Relaxed crystal structures

Bi3O3Se (R-3), relaxed in r2SCAN:
{"group": "R-3", "cell": {"a": 6.955, "c": 21.108}, "sites": [["Bi", "18f", 0.0016, 0.3632, 0.0717], ["O", "18f", 0.0257, 0.7485, 0.7002], ["Se", "6c", 0, 0, 0.1672]]}

As3O3S (R-3), relaxed in r2SCAN:
{"group": "R-3", "cell": {"a": 6.321, "c": 21.298}, "sites": [["As", "18f", -0.0314, 0.3961, 0.084], ["O", "18f", 0.058, 0.7863, 0.7165], ["S", "6c", 0, 0, 0.1662]]}

Sb3O3Se (R-3), relaxed in r2SCAN:
{"group": "R-3", "cell": {"a": 6.798, "c": 20.908}, "sites": [["Sb", "18f", -0.0077, 0.3739, 0.0706], ["O", "18f", 0.0274, 0.7671, 0.6968], ["Se", "6c", 0, 0, 0.1708]]}

Sb3O3S (R-3), relaxed in r2SCAN:
{"group": "R-3", "cell": {"a": 6.795, "c": 20.287}, "sites": [["Sb", "18f", -0.0124, 0.3708, 0.073], ["O", "18f", 0.0259, 0.7655, 0.6976], ["S", "6c", 0, 0, 0.1741]]}

As3O3S (P-1), relaxed in r2SCAN:
{"group": "P-1", "cell": {"a": 7.788, "b": 6.787, "c": 8.638, "alpha": 57.06, "beta": 121.9, "gamma": 124.59}, "sites": [["As", "2i", 0.0143, 0.4045, 0.1754], ["As", "2i", 0.7157, 0.5151, 0.2346], ["As", "2i", 0.5694, 1.0005, 0.2616], ["O", "2i", 0.7601, 0.1252, 0.1423], ["O", "2i", 0.9076, 0.617, 0.1279], ["O", "2i", 0.4913, 0.2703, 0.1248], ["S", "2i", 0.8025, 0.1708, 0.5036]]}
